Relaxed crystal structures

NbVO5 (P21/m), relaxed in r2SCAN+rVV10:
{"group": "P2_1/m", "cell": {"a": 6.846, "b": 3.701, "c": 6.461, "beta": 90.74}, "sites": [["Nb", "2e", 0.0991, 0.25, 0.7908], ["V", "2e", 0.2991, 0.25, 0.2537], ["O", "2e", 0.9704, 0.25, 0.1448], ["O", "2e", 0.787, 0.25, 0.7494], ["O", "2e", 0.3161, 0.25, 0.9717], ["O", "2e", 0.1795, 0.25, 0.5293], ["O", "2e", 0.5196, 0.25, 0.3208]]}

VO(AsO4) (C2/c), relaxed in r2SCAN+rVV10:
{"group": "C2/c", "cell": {"a": 6.282, "b": 9.333, "c": 6.307, "beta": 89.52}, "sites": [["V", "4e", 0, 0.8126, 0.25], ["As", "4e", 0, 0.7414, 0.75], ["O", "4e", 0, 0.646, 0.25], ["O", "8f", 0.0391, 0.8526, 0.5426], ["O", "8f", 0.2873, 0.8656, 0.2108]]}

VO(AsO4) (C2/m), relaxed in r2SCAN+rVV10:
{"group": "C2/m", "cell": {"a": 9.019, "b": 8.956, "c": 5.427, "beta": 121.48}, "sites": [["V", "4i", 0.7823, 0, 0.1172], ["As", "4g", 0, 0.2481, 0], ["O", "4i", 0.6751, 0, 0.7809], ["O", "8j", 0.9606, 0.1426, 0.2158], ["O", "8j", 0.6739, 0.1452, 0.2208]]}
